Relaxed point defects in HgCd3Te4 (I-42m)

Each is one defect in a periodic cell, named by the atoms that it adds and removes. Nearby atoms may have rearranged, and its site needn't be the most stable one. Unless it was free, the lattice is the bulk crystal's, which may come from another functional.

Cd in place of one Te atom (Cd19Hg6Te23, charge -4), relaxed in r2SCAN+rVV10:
48
Lattice="3.2594 -9.7783 -6.5203 3.2594 9.7783 -6.5203 9.7783 -3.2594 6.5203" pbc="T T T"
Cd 6.545 -3.074 -9.783
Cd 9.838 0.336 -9.37
Cd 7.101 0.701 -9.081
Te 11.469 -1.73 -8.204
Te 4.79 4.935 -8.176
Te 8.127 -4.82 -8.127
Te 5.046 -1.442 -8.006
Hg 9.016 2.354 -7.542
Cd 6.491 -6.471 -6.473
Hg 9.8 -3.191 -6.464
Hg 3.32 3.248 -6.464
Hg 16.207 -3.287 -6.414
Cd 12.871 -0.044 -6.421
Cd 6.509 6.369 -6.433
Cd 7.103 0.632 -6.289
Te 11.241 1.771 -5.055
Te 8.293 4.684 -5.065
Te 8.158 -8.169 -4.943
Te 4.838 -4.791 -4.943
Te 14.71 -1.449 -4.861
Te 5.033 8.202 -4.906
Te 11.451 -4.868 -4.811
Te 8.181 -1.618 -4.768
Te 4.867 1.641 -4.721
Cd 12.933 3.188 -3.365
Cd 9.705 6.392 -3.388
Cd 9.683 -6.468 -3.254
Cd 13.188 -3.2 -3.261
Cd 9.96 0.037 -3.292
Cd 6.566 3.42 -3.273
Cd 6.596 -3.365 -3.222
Cd 3.195 -0.058 -3.215
Cd 3.746 -6.336 -2.759
Te 11.243 -8.256 -1.686
Te 8.199 1.655 -1.685
Te 4.868 -1.715 -1.628
Te 11.438 -1.666 -1.575
Te 1.597 1.629 -1.583
Te 11.388 4.878 -1.642
Te 8.01 -5.072 -1.501
Hg 13.045 -6.52 -0.303
Cd 9.726 -3.392 -0.08
Hg 6.529 0.004 -0.068
Cd 9.775 3.262 0.028
Te 11.407 -4.939 1.612
Te 8.165 -1.676 1.595
Te 11.417 1.668 1.709
Cd 9.741 -0.023 3.273

Cd in place of one Te atom (Cd19Hg6Te23, charge +1, atomic moments summing to 0.4 μB), loosely relaxed in r2SCAN+rVV10:
48
Lattice="3.2594 -9.7783 -6.5203 3.2594 9.7783 -6.5203 9.7783 -3.2594 6.5203" pbc="T T T"
Cd 6.462 -3.267 -9.758
Te 8.135 -4.905 -8.202
Te 11.266 -1.583 -8.158
Cd 8.072 1.577 -8.24
Te 4.973 4.74 -8.208
Te 4.949 -1.534 -8.147
Cd 6.484 -6.498 -6.573
Cd 6.441 6.511 -6.593
Hg 9.726 -3.345 -6.499
Hg 3.269 3.219 -6.517
Cd 6.679 -0.017 -6.424
Te 4.896 -4.792 -5.016
Te 4.768 8.12 -4.963
Te 8.139 -8.085 -4.927
Te 11.438 -4.894 -4.889
Te 14.603 -1.634 -4.931
Te 4.879 1.55 -4.902
Te 11.396 1.515 -4.866
Te 8.016 4.888 -4.878
Te 8.159 -1.738 -4.792
Cd 6.573 -9.888 -3.538
Cd 3.377 -6.535 -3.49
Cd 9.821 -6.537 -3.275
Cd 3.21 -0.038 -3.285
Cd 6.421 -3.277 -3.22
Cd 13.018 -3.246 -3.237
Cd 9.719 -0.057 -3.2
Cd 6.459 3.16 -3.248
Cd 13.067 3.155 -3.227
Cd 9.672 6.527 -3.225
Te 11.43 -8.166 -1.668
Te 8.106 -4.942 -1.677
Te 1.618 1.627 -1.661
Te 11.363 4.841 -1.71
Te 11.371 -1.665 -1.595
Te 4.839 -1.623 -1.612
Te 8.14 1.631 -1.609
Cd 9.773 -9.781 -0.095
Hg 12.998 -6.405 -0.098
Cd 9.719 -3.289 0.005
Hg 6.523 -0.019 0.003
Cd 9.791 3.25 0.007
Hg 6.765 -6.266 0.347
Te 11.338 -4.928 1.634
Te 11.418 1.611 1.611
Te 8.087 -1.677 1.651
Cd 9.777 -0.029 3.201
Hg 9.685 -3.226 6.413

Cd in place of one Te atom (Cd19Hg6Te23, charge -1, atomic moments summing to 0.5 μB), relaxed in r2SCAN+rVV10:
48
Lattice="3.2594 -9.7783 -6.5203 3.2594 9.7783 -6.5203 9.7783 -3.2594 6.5203" pbc="T T T"
Cd 6.582 -3.19 -9.777
Cd 8.003 1.483 -8.67
Te 11.473 -1.636 -8.226
Te 5.121 -1.373 -8.15
Te 4.816 4.876 -8.218
Te 8.135 -4.834 -8.086
Hg 3.4 -3.102 -6.633
Cd 6.506 -6.519 -6.486
Hg 9.887 -3.223 -6.516
Cd 6.708 0.089 -6.25
Hg 8.595 2.172 -6.01
Te 14.597 -1.574 -5.018
Te 11.362 1.704 -4.994
Te 4.9 8.094 -5.038
Te 8.207 -8.125 -4.911
Te 4.9 -4.797 -4.938
Te 8.165 4.885 -4.94
Te 11.454 -4.892 -4.837
Te 4.843 1.655 -4.791
Te 8.234 -1.737 -4.749
Cd 6.563 -9.874 -3.393
Cd 3.205 -6.444 -3.395
Cd 13.084 -3.179 -3.272
Cd 9.935 0.007 -3.276
Cd 9.696 -6.399 -3.182
Cd 3.2 -0.036 -3.245
Cd 6.499 3.382 -3.239
Cd 6.622 -3.426 -3.13
Te 11.472 -8.052 -1.675
Te 4.899 -1.668 -1.683
Te 8.175 1.641 -1.714
Te 11.379 4.856 -1.673
Te 11.391 -1.692 -1.569
Te 1.622 1.655 -1.635
Te 7.901 -5.2 -1.413
Cd 9.745 -9.664 -0.092
Cd 9.634 -3.411 -0.124
Cd 3.27 -3.349 -0.092
Hg 6.521 0.013 -0.074
Hg 13.028 -0.004 0.016
Cd 9.755 3.236 -0.004
Hg 12.988 6.515 -0.048
Te 11.401 -4.879 1.57
Te 8.184 -1.627 1.571
Te 11.431 1.679 1.661
Cd 9.751 -6.517 3.179
Cd 6.559 -3.278 3.177
Cd 9.771 0.014 3.231

Cd in place of one Te atom (Cd19Hg6Te23, charge -3, atomic moments summing to 0.5 μB), relaxed in r2SCAN+rVV10:
48
Lattice="3.2594 -9.7783 -6.5203 3.2594 9.7783 -6.5203 9.7783 -3.2594 6.5203" pbc="T T T"
Cd 6.517 -3.106 -9.747
Cd 7.04 0.599 -9.024
Te 11.348 -1.579 -8.244
Te 4.939 4.835 -8.215
Te 8.147 -4.823 -8.137
Te 4.992 -1.504 -7.959
Hg 8.927 2.384 -7.392
Cd 6.494 -6.475 -6.515
Hg 9.792 -3.167 -6.495
Hg 3.351 3.255 -6.491
Hg 16.19 -3.29 -6.438
Cd 12.861 -0.031 -6.409
Cd 6.514 6.383 -6.426
Cd 7.062 0.502 -6.248
Te 8.225 -8.089 -4.974
Te 4.909 -4.734 -4.981
Te 11.253 1.781 -5.025
Te 8.291 4.738 -5.027
Te 14.701 -1.469 -4.85
Te 4.988 8.193 -4.9
Te 11.467 -4.825 -4.839
Te 8.211 -1.637 -4.719
Te 4.89 1.642 -4.736
Cd 9.967 0.05 -3.259
Cd 12.999 3.145 -3.322
Cd 6.579 3.404 -3.272
Cd 9.663 6.468 -3.323
Cd 9.726 -6.398 -3.238
Cd 6.613 -3.36 -3.16
Cd 13.177 -3.216 -3.217
Cd 3.216 -0.048 -3.22
Cd 6.493 -9.323 -3.086
Cd 3.829 -6.453 -3.026
Te 11.229 -8.278 -1.708
Te 8.189 1.649 -1.661
Te 11.389 4.874 -1.668
Te 4.86 -1.704 -1.612
Te 11.44 -1.666 -1.553
Te 1.593 1.623 -1.59
Te 8.013 -5.09 -1.465
Hg 12.938 -6.542 -0.288
Cd 9.725 -3.392 -0.055
Hg 6.554 -0.044 -0.059
Cd 9.78 3.271 0.024
Te 11.407 -4.939 1.637
Te 8.165 -1.683 1.622
Te 11.443 1.668 1.677
Cd 9.77 -0.006 3.251

One interstitial Cd atom (Cd49Hg16Te64, charge +2), relaxed in r2SCAN+rVV10:
129
Lattice="13.0377 13.0377 0 -13.0377 13.0377 0 0 13.0377 13.0406" pbc="T T T"
Cd -3.24 3.298 0.029
Hg -6.525 6.529 0
Hg 0.003 6.542 0.016
Cd -9.742 9.804 0.038
Cd -3.256 9.786 0.035
Cd 3.234 9.77 0.037
Hg -6.512 13.059 0.023
Hg 0.013 13.064 0.002
Cd -9.775 16.305 0.019
Cd -3.272 16.274 0.041
Cd 3.262 16.299 0.043
Te 1.631 4.887 1.636
Te 4.869 8.121 1.636
Te -4.892 11.406 1.647
Te 1.615 11.398 1.643
Te 8.107 11.442 1.609
Te -8.156 14.674 1.647
Te 11.433 14.686 1.629
Te -4.92 17.909 1.63
Te 8.152 17.936 1.637
Te -1.588 21.135 1.605
Te 4.897 21.192 1.648
Te 1.647 24.478 1.624
Te -1.633 8.147 1.651
Te -1.64 14.652 1.65
Te 4.871 14.676 1.704
Te 1.64 17.908 1.695
Cd -3.256 22.808 3.229
Cd -6.503 9.778 3.278
Cd -0.007 9.771 3.277
Cd 6.404 9.779 3.277
Cd -9.755 13.043 3.282
Cd -3.264 13.021 3.28
Cd 3.224 13.004 3.284
Cd 9.773 13.157 3.263
Cd -13.025 16.318 3.275
Cd -6.519 16.274 3.282
Cd -0.026 16.262 3.282
Cd 6.555 16.326 3.279
Cd -3.258 19.435 3.274
Cd -9.8 19.546 3.28
Cd 3.29 19.58 3.279
Cd 9.779 19.563 3.274
Cd 0.132 22.804 3.259
Te 1.623 8.136 4.903
Te -1.615 11.413 4.899
Te 4.873 11.421 4.935
Te -4.894 14.649 4.904
Te 1.637 14.669 4.902
Te 8.144 14.687 4.931
Te -8.158 17.909 4.891
Te -1.61 17.903 4.931
Te 4.899 17.925 4.891
Te 11.427 17.94 4.894
Te -4.903 21.163 4.95
Te 1.661 21.171 4.932
Te 8.146 21.174 4.901
Te -1.589 24.472 4.922
Te 4.913 24.456 4.896
Te 1.656 27.725 4.892
Hg -3.257 9.789 6.507
Hg 3.208 9.787 6.541
Cd 0.007 13.048 6.526
Cd 6.496 13.075 6.541
Hg -3.273 16.266 6.539
Hg 3.265 16.317 6.533
Hg 9.791 16.363 6.536
Cd 0.03 19.539 6.539
Cd 6.517 19.556 6.525
Hg 3.311 22.843 6.537
Cd 6.507 26.093 6.55
Cd 0.015 32.586 6.545
Hg 3.258 29.359 6.583
Cd -6.635 19.452 6.653
Hg -3.235 22.855 6.748
Cd 0.125 26.202 6.653
Te 11.408 21.178 8.145
Te 8.141 24.442 8.149
Te 1.615 11.423 8.179
Te -1.621 14.659 8.166
Te 4.881 14.676 8.177
Te -4.87 17.921 8.186
Te 1.634 17.922 8.179
Te 8.133 17.933 8.173
Te -1.585 21.145 8.204
Te -8.16 21.214 8.185
Te 4.896 21.171 8.164
Te 1.633 24.417 8.183
Te -4.937 24.493 8.211
Te -1.66 27.708 8.178
Te 4.89 27.701 8.191
Te 1.62 30.972 8.204
Cd -3.247 13.006 9.749
Cd -0.028 9.782 9.757
Cd -0.004 16.296 9.789
Cd -3.259 19.556 9.832
Cd 3.266 19.557 9.79
Cd 9.776 19.574 9.756
Cd -6.521 22.813 9.838
Cd 0.004 22.821 9.838
Cd 6.543 22.802 9.756
Cd -9.77 26.071 9.793
Cd -3.25 26.078 9.84
Cd 3.25 26.07 9.794
Cd -6.516 29.335 9.795
Cd -0.004 29.313 9.799
Cd 6.518 29.347 9.797
Cd 3.278 32.595 9.806
Te 1.658 14.689 11.398
Te -1.613 17.923 11.421
Te 4.878 17.91 11.407
Te -4.875 21.193 11.434
Te 1.649 21.181 11.418
Te 8.14 21.165 11.402
Te -1.628 24.44 11.441
Te 4.865 24.384 11.39
Te -8.147 24.456 11.427
Te 11.43 24.46 11.409
Te -4.888 27.716 11.422
Te 1.653 27.716 11.424
Te 8.218 27.733 11.382
Te -1.682 30.93 11.396
Te 4.882 30.947 11.434
Te 1.666 34.287 11.394
Hg 6.24 26.371 12.747
Hg 0.261 32.347 12.774
Cd 9.778 22.818 12.94
Hg 0.03 13.086 13.013
Hg 6.491 19.547 13.021

One interstitial Hg atom (Cd48Hg17Te64, charge +2), relaxed in r2SCAN+rVV10:
129
Lattice="13.0377 13.0377 0 -13.0377 13.0377 0 0 13.0377 13.0406" pbc="T T T"
Cd -3.243 3.293 0.032
Hg 0.004 6.538 0.016
Cd -9.747 9.798 0.038
Cd -3.26 9.782 0.035
Cd 3.232 9.767 0.037
Hg -6.516 13.057 0.022
Cd -9.774 16.302 0.02
Cd -3.273 16.272 0.043
Cd 3.26 16.294 0.038
Te 1.628 4.879 1.636
Te 4.867 8.119 1.636
Te -4.895 11.404 1.646
Te 1.612 11.398 1.641
Te 8.08 11.46 1.582
Te -8.159 14.668 1.647
Te 11.424 14.677 1.631
Te -4.92 17.909 1.631
Te 8.149 17.934 1.635
Te -1.566 21.099 1.573
Te 4.895 21.188 1.646
Te 1.639 24.466 1.625
Te -1.634 8.144 1.651
Te -1.641 14.65 1.651
Te 4.868 14.674 1.702
Te 1.641 17.903 1.691
Hg -3.292 22.764 3.123
Cd -0.008 9.769 3.276
Cd 6.399 9.781 3.283
Cd -3.266 13.018 3.281
Cd 3.221 13.002 3.284
Cd 9.77 13.133 3.267
Cd -13.032 16.307 3.272
Cd -6.521 16.27 3.28
Cd -0.028 16.262 3.281
Cd 6.554 16.323 3.277
Cd -3.262 19.434 3.285
Cd -9.802 19.539 3.279
Cd 3.288 19.579 3.278
Cd 9.778 19.559 3.274
Cd 0.11 22.794 3.256
Cd 6.534 22.811 3.277
Cd 3.278 26.071 3.278
Te 1.621 8.13 4.902
Te -1.614 11.411 4.9
Te 4.871 11.426 4.94
Te -4.897 14.646 4.904
Te 1.636 14.669 4.902
Te 8.145 14.683 4.927
Te -8.165 17.896 4.892
Te -1.607 17.901 4.935
Te 4.897 17.922 4.889
Te 11.426 17.936 4.893
Te 1.656 21.169 4.927
Te 8.146 21.172 4.901
Te -1.605 24.451 4.919
Te 4.91 24.451 4.895
Te 1.652 27.715 4.889
Te -4.916 21.158 4.964
Hg -3.259 9.789 6.507
Hg 3.205 9.783 6.538
Cd 0.009 13.048 6.527
Cd 6.497 13.079 6.547
Hg -3.274 16.262 6.538
Hg 3.264 16.316 6.534
Hg 9.79 16.357 6.536
Cd 0.032 19.54 6.545
Cd 6.514 19.553 6.525
Hg 3.305 22.841 6.536
Cd 6.504 26.09 6.548
Cd 0.013 32.581 6.547
Cd 0.101 26.176 6.624
Hg 3.246 29.343 6.58
Cd -6.642 19.439 6.655
Hg -3.244 22.849 6.74
Te 11.407 21.175 8.146
Te 8.14 24.442 8.15
Te 1.614 11.419 8.179
Te -1.622 14.656 8.166
Te 4.878 14.675 8.181
Te -4.871 17.911 8.191
Te 1.634 17.919 8.182
Te 8.131 17.93 8.172
Te -1.596 21.139 8.205
Te -8.165 21.207 8.187
Te 4.895 21.17 8.163
Te 1.623 24.415 8.175
Te -4.941 24.489 8.215
Te -1.659 27.698 8.171
Te 4.884 27.694 8.189
Te 1.618 30.965 8.203
Cd -3.247 13.004 9.751
Cd -0.007 16.294 9.789
Cd -3.261 19.548 9.836
Cd 3.267 19.558 9.791
Cd 9.778 19.57 9.755
Cd -6.525 22.809 9.84
Cd -0.001 22.815 9.833
Cd 6.542 22.802 9.754
Cd 13.007 22.816 9.756
Cd -9.771 26.065 9.793
Cd -3.253 26.076 9.838
Cd 3.24 26.062 9.786
Cd -6.515 29.332 9.796
Cd -0.004 29.3 9.789
Cd 6.512 29.34 9.794
Cd 3.276 32.586 9.805
Te 1.66 14.688 11.395
Te -1.615 17.916 11.425
Te 4.877 17.906 11.407
Te -4.879 21.188 11.434
Te 1.646 21.18 11.416
Te 8.134 21.157 11.398
Te -1.63 24.436 11.439
Te 4.859 24.381 11.384
Te -8.15 24.45 11.429
Te 11.44 24.466 11.407
Te -4.888 27.713 11.424
Te 1.652 27.712 11.42
Te 8.216 27.732 11.38
Te -1.681 30.917 11.389
Te 4.88 30.94 11.432
Te 1.664 34.28 11.39
Hg 6.222 26.38 12.729
Hg 0.268 32.329 12.759
Cd 9.78 22.819 12.913
Hg 0.041 13.094 13.021
Hg 6.485 19.542 13.023
Hg 0.009 26.1 13.038
Hg 6.507 32.6 13.037

Te in place of one Cd atom (Cd47Hg16Te65, charge +2), relaxed in r2SCAN+rVV10:
128
Lattice="13.0377 13.0377 0 -13.0377 13.0377 0 0 13.0377 13.0406" pbc="T T T"
Cd 3.266 3.266 0.001
Hg 6.52 6.545 0.001
Cd 3.26 9.78 0.007
Hg -6.519 13.028 -0.001
Hg 6.519 13.072 0
Cd -3.269 16.307 0.001
Cd 9.777 16.307 0.012
Hg 0.031 19.576 0.011
Cd 3.255 22.827 0.023
Hg -0.007 13.057 0.072
Te 1.622 4.877 1.626
Te 4.876 8.144 1.638
Te -1.642 8.166 1.622
Te -4.88 11.395 1.621
Te 1.633 11.391 1.638
Te 8.138 11.389 1.619
Te 11.41 14.647 1.618
Te -8.171 14.656 1.643
Te -1.658 14.679 1.645
Te 4.86 14.664 1.624
Te -4.901 17.918 1.627
Te 1.63 17.901 1.627
Te 8.14 17.922 1.628
Te -1.647 21.177 1.631
Te 4.875 21.183 1.637
Te 1.597 24.456 1.627
Cd -0.048 3.272 3.211
Cd -3.284 6.545 3.227
Cd 3.224 6.533 3.248
Cd -6.497 9.753 3.237
Cd 9.734 13.069 3.201
Cd -6.488 16.25 3.246
Cd 6.486 16.306 3.226
Cd 3.268 19.525 3.241
Cd 0.018 22.789 3.227
Cd 3.249 26.032 3.244
Cd -0.003 9.769 3.258
Cd 6.503 9.784 3.253
Cd -3.262 13.016 3.258
Cd 3.251 13.034 3.259
Cd 0.011 16.279 3.261
Cd -3.244 19.519 3.251
Te -8.127 17.932 4.827
Te -4.9 21.157 4.848
Te -1.786 24.322 4.845
Te 1.642 8.163 4.89
Te -1.613 11.41 4.878
Te 4.89 11.406 4.878
Te 8.094 14.639 4.858
Te -4.859 14.665 4.89
Te 1.629 14.653 4.888
Te -1.617 17.911 4.88
Te 4.906 17.933 4.892
Te 11.44 17.981 4.851
Te 1.612 21.146 4.866
Te 8.143 21.174 4.899
Te 4.933 24.463 4.861
Te 1.717 27.823 4.938
Hg 9.558 16.526 6.287
Hg 3.411 22.674 6.366
Cd -0.003 6.588 6.516
Hg -3.266 9.812 6.493
Hg 3.265 9.811 6.545
Cd -6.466 13.039 6.506
Cd -0.001 13.041 6.519
Cd 6.464 13.044 6.528
Hg -3.245 16.319 6.545
Hg 3.246 16.322 6.493
Cd 0.001 19.52 6.518
Cd -6.524 19.557 6.503
Cd 6.523 19.557 6.538
Te 0 26.076 6.52
Hg -9.562 16.522 6.748
Hg -3.413 22.677 6.675
Te 4.859 14.667 8.149
Te -4.905 17.933 8.145
Te -8.145 21.173 8.14
Te 11.394 21.199 8.147
Te -1.716 27.823 8.099
Te 1.613 11.41 8.16
Te -1.629 14.652 8.153
Te 1.619 17.915 8.159
Te 8.127 17.932 8.214
Te -1.612 21.145 8.169
Te 4.899 21.156 8.194
Te 1.784 24.327 8.193
Te 8.147 24.443 8.16
Te -4.937 24.467 8.176
Te 4.943 27.675 8.177
Te 1.594 31.019 8.181
Cd -3.253 13.034 9.779
Cd -6.485 16.303 9.808
Cd -0.01 16.282 9.777
Cd -3.269 19.527 9.795
Cd 3.245 19.518 9.794
Cd -9.757 19.577 9.806
Cd -6.545 22.795 9.801
Cd -0.019 22.787 9.809
Cd 6.536 22.821 9.788
Cd -3.251 26.035 9.792
Cd -9.779 26.057 9.777
Cd 3.306 26.108 9.839
Cd -6.551 29.29 9.796
Cd 0.048 29.351 9.828
Cd -3.223 32.609 9.793
Cd 0.003 35.842 9.778
Te 1.655 14.68 11.394
Te -1.629 17.906 11.41
Te 4.9 17.918 11.417
Te -4.879 21.185 11.397
Te 1.647 21.18 11.409
Te 8.162 21.181 11.403
Te -8.161 24.436 11.416
Te 4.901 24.427 11.421
Te 11.403 24.425 11.398
Te -1.598 24.457 11.406
Te -4.867 27.695 11.397
Te 1.625 27.684 11.419
Te 8.177 27.702 11.415
Te -1.623 30.952 11.414
Te 4.897 30.958 11.404
Te 1.642 34.238 11.415
Hg 0.001 13.057 12.964
Hg -6.521 19.58 13.037
Hg -0.029 19.577 13.03
Cd -3.256 22.828 13.01
Cd 9.78 22.817 13.035
Cd 3.262 29.343 13.021

One Cd vacancy (Cd47Hg16Te64, charge -2), relaxed in r2SCAN+rVV10:
127
Lattice="13.0377 13.0377 0 -13.0377 13.0377 0 0 13.0377 13.0406" pbc="T T T"
Hg -6.518 6.535 -0.001
Hg 0.022 6.529 0.003
Hg 6.519 6.527 -0.001
Hg 6.521 13.032 0.001
Hg -6.519 13.074 -0.001
Cd -9.775 16.297 0.01
Cd 9.798 16.283 0.012
Cd -3.258 22.815 0.007
Cd 3.24 22.839 0.016
Hg 0.003 26.09 0.082
Te -1.638 8.147 1.636
Te 4.88 8.145 1.642
Te -4.893 11.398 1.63
Te 1.621 11.408 1.614
Te -1.63 14.656 1.62
Te 4.88 14.668 1.637
Te -4.89 17.91 1.632
Te 1.627 17.919 1.631
Te 8.152 17.914 1.637
Te 4.873 21.191 1.644
Te 1.621 4.855 1.654
Te 8.168 11.406 1.651
Te -8.184 14.651 1.662
Te 11.397 14.677 1.685
Te -1.63 21.2 1.656
Te 1.634 24.435 1.682
Cd 0.016 9.77 3.255
Cd -3.264 13.041 3.255
Cd 3.259 13.019 3.257
Cd -6.535 16.295 3.26
Cd -0.009 16.291 3.257
Cd 6.548 16.262 3.288
Cd -9.772 19.529 3.263
Cd 9.806 19.522 3.287
Cd -3.272 19.562 3.261
Cd 3.223 19.58 3.288
Cd -6.498 22.801 3.264
Cd 6.491 22.842 3.287
Cd -0.098 22.9 3.352
Cd -3.176 25.979 3.353
Cd 3.157 26.175 3.368
Cd 0.106 29.239 3.364
Te 1.624 8.12 4.891
Te -1.623 11.403 4.881
Te 4.913 11.412 4.888
Te -4.907 14.647 4.891
Te 1.633 14.658 4.889
Te 8.206 14.665 4.902
Te -8.165 17.896 4.907
Te -1.616 17.938 4.887
Te 4.896 17.927 4.876
Te 11.41 17.867 4.896
Te -4.866 21.195 4.911
Te 1.631 21.236 4.901
Te 8.148 21.177 4.879
Te 4.836 24.441 4.895
Te -1.405 24.67 5.046
Te 1.385 27.461 5.079
Hg 3.11 29.198 6.339
Hg -3.124 22.969 6.353
Hg 3.264 9.782 6.503
Cd 0.001 13.037 6.518
Hg -3.269 16.31 6.5
Hg 3.268 16.314 6.535
Cd -6.521 19.555 6.507
Cd 0 19.618 6.518
Cd 6.522 19.555 6.527
Hg 9.774 22.817 6.531
Cd -6.456 26.078 6.52
Cd 6.456 26.072 6.517
Cd -0.001 32.531 6.516
Hg 3.126 22.962 6.683
Hg -3.109 29.2 6.692
Te 1.413 24.666 7.991
Te -1.387 27.464 7.956
Te -1.632 14.658 8.149
Te 4.906 14.653 8.146
Te 1.617 17.94 8.149
Te 8.166 17.897 8.127
Te -1.629 21.24 8.136
Te 4.871 21.195 8.126
Te 11.414 21.158 8.144
Te -4.837 24.445 8.142
Te 8.127 24.447 8.148
Te 4.83 27.698 8.132
Te 1.625 30.904 8.136
Te 1.624 11.404 8.156
Te -4.896 17.925 8.158
Te -8.149 21.178 8.154
Cd -3.224 19.581 9.745
Cd -6.492 22.843 9.747
Cd 0.102 22.9 9.686
Cd 3.182 25.97 9.688
Cd -3.158 26.18 9.67
Cd -0.105 29.238 9.671
Cd 6.486 29.299 9.745
Cd 3.233 32.558 9.745
Cd 3.267 13.043 9.781
Cd 0.01 16.292 9.78
Cd 3.274 19.563 9.776
Cd 6.503 22.798 9.775
Cd 13.023 22.806 9.78
Cd 9.78 26.055 9.779
Cd -6.499 29.336 9.775
Cd -3.264 32.565 9.773
Te 1.632 14.656 11.415
Te -1.628 17.922 11.404
Te 4.892 17.912 11.405
Te -4.876 21.19 11.391
Te 1.632 21.199 11.383
Te 8.161 21.18 11.399
Te -8.144 24.437 11.406
Te -1.635 24.435 11.353
Te 4.876 24.441 11.391
Te 11.419 24.445 11.422
Te -4.854 27.692 11.375
Te 1.643 27.711 11.35
Te 8.155 27.705 11.397
Te -1.619 30.929 11.382
Te 4.888 30.953 11.399
Te 1.641 34.22 11.399
Cd -3.24 22.839 13.018
Cd 3.261 22.813 13.032
Hg -0.003 26.088 12.953
Cd -3.26 29.335 13.026
Cd 3.239 29.32 13.019
Hg -0.021 32.606 13.035

One Hg vacancy (Cd48Hg15Te64, charge -2), relaxed in r2SCAN+rVV10:
127
Lattice="13.0377 13.0377 0 -13.0377 13.0377 0 0 13.0377 13.0406" pbc="T T T"
Hg 0.002 6.444 0.002
Cd -3.261 9.779 0.016
Hg 0.001 13.051 0.001
Hg 6.607 13.053 0.009
Cd 3.265 16.306 0.021
Hg 6.525 19.568 0.027
Hg 0.002 19.656 0.004
Cd 9.893 16.195 0.125
Cd 3.163 22.925 0.123
Te 11.625 14.463 1.415
Te 1.445 24.643 1.444
Te 1.635 4.829 1.639
Te -1.628 8.131 1.628
Te 4.885 8.153 1.64
Te -4.905 11.411 1.623
Te 1.632 11.401 1.638
Te 8.212 11.405 1.638
Te -8.209 14.675 1.64
Te -1.637 14.67 1.642
Te 4.902 14.663 1.634
Te -4.887 17.924 1.631
Te 1.623 17.94 1.629
Te 8.177 17.897 1.623
Te -1.636 21.249 1.64
Te 4.866 21.207 1.63
Cd 9.89 13.172 3.145
Cd 12.916 16.194 3.149
Cd 3.238 6.497 3.242
Cd 6.549 9.801 3.241
Cd -6.534 16.274 3.238
Cd -3.237 19.58 3.237
Cd 0.13 22.914 3.158
Cd 3.171 25.955 3.164
Cd -0.009 9.769 3.263
Cd -3.265 13.022 3.266
Cd 3.264 13.05 3.267
Cd 0.018 16.3 3.268
Cd 6.541 16.296 3.266
Cd 9.778 19.542 3.265
Cd 3.265 19.564 3.268
Cd 6.518 22.81 3.265
Te -1.605 24.466 4.817
Te 1.617 27.686 4.826
Te 1.637 8.148 4.894
Te -1.614 11.413 4.9
Te 4.898 11.408 4.887
Te 8.169 14.64 4.869
Te -4.88 14.669 4.895
Te 1.631 14.661 4.908
Te -8.143 17.923 4.883
Te -1.624 17.93 4.886
Te 4.903 17.924 4.89
Te 11.436 17.91 4.865
Te -4.878 21.187 4.889
Te 1.617 21.192 4.874
Te 8.159 21.182 4.895
Te 4.891 24.459 4.872
Cd -6.514 13.037 6.527
Cd 6.519 13.055 6.524
Hg 9.773 16.315 6.495
Cd -6.517 19.564 6.524
Cd 0.01 19.559 6.527
Cd 6.523 19.562 6.525
Cd 13.031 19.561 6.522
Hg 3.265 22.823 6.501
Hg -3.215 22.879 6.481
Cd -0.001 26.08 6.474
Hg 3.215 29.311 6.48
Hg 3.219 9.842 6.565
Cd 0.005 13.043 6.574
Hg -3.211 16.274 6.568
Hg 3.272 16.314 6.554
Hg 9.782 22.83 6.553
Te 1.619 24.45 8.147
Te -1.627 27.699 8.14
Te 1.609 11.428 8.228
Te -1.611 14.65 8.22
Te 4.871 14.639 8.184
Te -4.889 17.924 8.165
Te 1.608 17.91 8.184
Te 8.143 17.924 8.161
Te -8.157 21.187 8.159
Te -1.635 21.185 8.152
Te 4.889 21.179 8.159
Te 11.426 21.193 8.177
Te -4.895 24.445 8.157
Te 8.157 24.462 8.184
Te 4.888 27.707 8.155
Te 1.627 30.966 8.162
Cd 6.504 16.294 9.782
Cd -3.233 19.535 9.807
Cd 3.266 19.538 9.785
Cd 9.781 19.561 9.782
Cd -6.545 22.839 9.806
Cd 0.012 22.806 9.78
Cd 6.528 22.812 9.786
Cd -3.26 26.085 9.778
Cd 3.27 26.061 9.78
Cd -0.013 29.337 9.781
Cd 6.541 29.313 9.809
Cd 3.241 32.617 9.811
Cd 3.149 13.169 9.904
Cd 0.126 16.195 9.898
Cd 12.915 22.914 9.89
Cd 9.879 25.961 9.889
Te -1.63 17.865 11.41
Te 4.865 17.89 11.426
Te -4.882 21.189 11.407
Te 1.631 21.168 11.415
Te 8.177 21.203 11.417
Te -8.208 24.443 11.408
Te -1.629 24.437 11.408
Te 4.907 24.45 11.423
Te -4.896 27.696 11.414
Te 1.643 27.709 11.407
Te 8.215 27.713 11.409
Te -1.618 30.974 11.422
Te 4.892 30.959 11.415
Te 1.642 34.287 11.409
Te 1.417 14.465 11.632
Te 11.599 24.639 11.606
Cd 3.148 16.193 12.927
Cd 9.878 22.922 12.926
Hg 6.515 19.568 13.019
Cd 3.262 22.817 13.03
Hg -6.604 26.09 13.038
Cd -3.262 29.34 13.028
